Relaxed structures: monolayer PdS2 on Sn(100)

The learned potential PET-MAD placed the sheet on the contact. DFT then relaxed the sheet and the contact's outer planes.

The sheet on a slab of the contact (Pd10S20Sn64), relaxed in r2SCAN+rVV10:
94
Lattice="-10.814 5.5261 0 -5.407 -11.0522 0 0 0 27.117" pbc="T T F"
Sn -4.391 -8.976 7.035
Sn -7.433 -8.285 7.035
Sn -9.798 -6.213 7.035
Sn -3.04 -6.213 7.035
Sn -12.84 -5.522 7.035
Sn -6.082 -5.522 7.035
Sn -1.688 -3.45 7.035
Sn -8.447 -3.45 7.035
Sn -11.489 -2.759 7.035
Sn -4.73 -2.759 7.035
Sn -7.095 -0.687 7.035
Sn -0.336 -0.687 7.035
Sn -10.137 0.004 7.035
Sn -3.378 0.004 7.035
Sn -5.743 2.076 7.035
Sn -8.785 2.767 7.035
Sn -5.406 -11.05 9.935
Sn -7.771 -8.977 9.934
Sn -10.813 -8.286 9.935
Sn -4.054 -8.286 9.935
Sn -13.178 -6.214 9.934
Sn -6.419 -6.214 9.934
Sn -9.461 -5.523 9.935
Sn -2.703 -5.523 9.935
Sn -11.826 -3.451 9.934
Sn -5.068 -3.451 9.934
Sn -8.11 -2.76 9.935
Sn -1.351 -2.76 9.935
Sn -10.475 -0.688 9.934
Sn -3.716 -0.688 9.934
Sn -6.758 0.003 9.935
Sn -9.123 2.075 9.934
Sn -4.392 -8.979 12.892
Sn -7.434 -8.288 12.893
Sn -9.799 -6.216 12.892
Sn -3.041 -6.216 12.892
Sn -12.841 -5.525 12.893
Sn -6.082 -5.525 12.893
Sn -8.447 -3.453 12.892
Sn -1.689 -3.453 12.892
Sn -11.489 -2.762 12.893
Sn -4.731 -2.762 12.893
Sn -7.096 -0.69 12.892
Sn -0.337 -0.69 12.892
Sn -10.138 0.001 12.893
Sn -3.379 0.001 12.893
Sn -5.744 2.073 12.892
Sn -8.786 2.764 12.893
Sn -6.558 -6.583 15.648
Sn -6.495 0.403 15.629
Sn -5.281 -10.686 15.73
Sn -7.995 -9.313 15.664
Sn -10.631 -7.814 15.695
Sn -13.391 -6.509 15.706
Sn -9.224 -5.125 15.677
Sn -2.562 -5.141 15.676
Sn -11.935 -3.767 15.682
Sn -5.289 -3.801 15.707
Sn -14.673 -2.447 15.723
Sn -7.96 -2.342 15.652
Sn -3.859 -1.103 15.709
Sn -10.623 -0.914 15.71
Sn -11.92 3.111 15.674
Sn -9.207 1.778 15.785
S -13.366 -5.531 18.565
S -11.785 -2.784 18.614
S -7.962 -0.056 18.599
S -6.348 2.75 18.586
S -6.396 -8.293 18.688
S -7.985 -5.541 18.736
S -6.356 -2.798 18.748
S -13.426 0.008 18.705
S -2.627 -0.024 18.688
S -11.864 2.76 18.655
Pd -8.544 2.143 19.09
Pd -13.96 -3.378 19.199
Pd -11.23 -0.614 19.197
Pd -0.432 -0.604 19.199
Pd -8.556 -8.903 19.301
Pd -11.228 -6.14 19.251
Pd -8.544 -3.376 19.306
Pd -5.826 -0.62 19.32
Pd -5.832 -6.144 19.357
Pd -3.162 -3.372 19.385
S -10.653 1.526 19.841
S -9.095 4.279 19.806
S -5.267 -9.542 19.933
S -10.699 -3.991 19.938
S -9.098 -1.216 19.934
S -9.114 -6.765 20.002
S -3.686 -6.792 19.974
S -5.303 1.543 19.95
S -5.29 -4.004 20.093
S -3.689 -1.215 20.058

The sheet on a slab of the contact (Pd10S20Sn80), relaxed in r2SCAN+rVV10:
110
Lattice="-10.814 5.5261 0 -5.407 -11.0522 0 0 0 30.0495" pbc="T T F"
Sn -5.405 -11.047 7.078
Sn -7.77 -8.975 7.077
Sn -10.812 -8.284 7.078
Sn -4.053 -8.284 7.078
Sn -13.177 -6.212 7.077
Sn -6.418 -6.212 7.077
Sn -9.46 -5.521 7.078
Sn -2.702 -5.521 7.078
Sn -11.825 -3.449 7.077
Sn -5.067 -3.449 7.077
Sn -8.109 -2.758 7.078
Sn -1.35 -2.758 7.078
Sn -10.474 -0.686 7.077
Sn -3.715 -0.686 7.077
Sn -6.757 0.005 7.078
Sn -9.122 2.077 7.077
Sn -4.391 -8.976 9.972
Sn -7.433 -8.285 9.972
Sn -9.798 -6.213 9.972
Sn -3.04 -6.213 9.972
Sn -12.84 -5.522 9.972
Sn -6.082 -5.522 9.972
Sn -1.688 -3.45 9.972
Sn -8.447 -3.45 9.972
Sn -11.489 -2.759 9.972
Sn -4.73 -2.759 9.972
Sn -7.095 -0.687 9.972
Sn -0.336 -0.687 9.972
Sn -10.137 0.004 9.972
Sn -3.378 0.004 9.972
Sn -5.743 2.076 9.972
Sn -8.785 2.767 9.972
Sn -5.406 -11.05 12.9
Sn -7.771 -8.977 12.9
Sn -10.813 -8.286 12.9
Sn -4.054 -8.286 12.9
Sn -13.178 -6.214 12.9
Sn -6.419 -6.214 12.9
Sn -9.461 -5.523 12.9
Sn -2.703 -5.523 12.9
Sn -11.826 -3.451 12.9
Sn -5.068 -3.451 12.9
Sn -8.11 -2.76 12.9
Sn -1.351 -2.76 12.9
Sn -10.475 -0.688 12.9
Sn -3.716 -0.688 12.9
Sn -6.758 0.003 12.9
Sn -9.123 2.075 12.9
Sn -4.392 -8.979 15.812
Sn -7.434 -8.288 15.813
Sn -9.799 -6.216 15.812
Sn -3.041 -6.216 15.812
Sn -12.841 -5.525 15.813
Sn -6.082 -5.525 15.813
Sn -8.447 -3.453 15.812
Sn -1.689 -3.453 15.812
Sn -11.489 -2.762 15.813
Sn -4.731 -2.762 15.813
Sn -7.096 -0.69 15.812
Sn -0.337 -0.69 15.812
Sn -10.138 0.001 15.813
Sn -3.379 0.001 15.813
Sn -5.744 2.073 15.812
Sn -8.786 2.764 15.813
Sn -7.812 -9.193 18.618
Sn -3.973 -8.053 18.641
Sn -13.201 -6.399 18.624
Sn -9.376 -5.232 18.634
Sn -7.907 -2.469 18.554
Sn -13.301 0.228 18.619
Sn -10.618 -7.998 18.668
Sn -6.547 -6.398 18.704
Sn -5.118 -3.695 18.707
Sn -11.893 -3.524 18.733
Sn -3.832 -0.865 18.663
Sn -6.607 0.375 18.669
Sn -9.273 1.89 18.656
Sn -16.07 -5.357 18.758
Sn -1.269 -2.51 18.783
Sn -10.483 -0.861 18.806
S -7.559 0.011 21.445
S -9.173 2.783 21.437
S -13.025 -5.535 21.475
S -9.163 -2.812 21.463
S -13.118 0.023 21.536
S -7.558 -5.56 21.649
S -3.868 -2.767 21.571
S -14.669 -2.728 21.597
S -2.21 0.021 21.62
S -9.201 -8.3 21.653
Pd -9.776 -0.6 21.884
Pd -12.445 -3.358 22.005
Pd -1.656 -3.337 22.036
Pd -7.034 2.172 22.127
Pd -9.79 4.933 22.07
Pd -9.768 -6.12 22.162
Pd -7.039 -3.372 22.213
Pd -4.378 -0.591 22.201
Pd -7.052 -8.886 22.296
Pd -4.394 -6.113 22.31
S -10.322 1.53 22.647
S -11.874 -1.221 22.67
S -11.92 -6.726 22.806
S -10.322 -3.96 22.789
S -6.536 -1.201 22.828
S -1.089 -1.24 22.847
S -4.896 -9.535 22.883
S -4.928 1.545 22.93
S -6.523 -6.742 23.039
S -4.902 -3.948 22.981
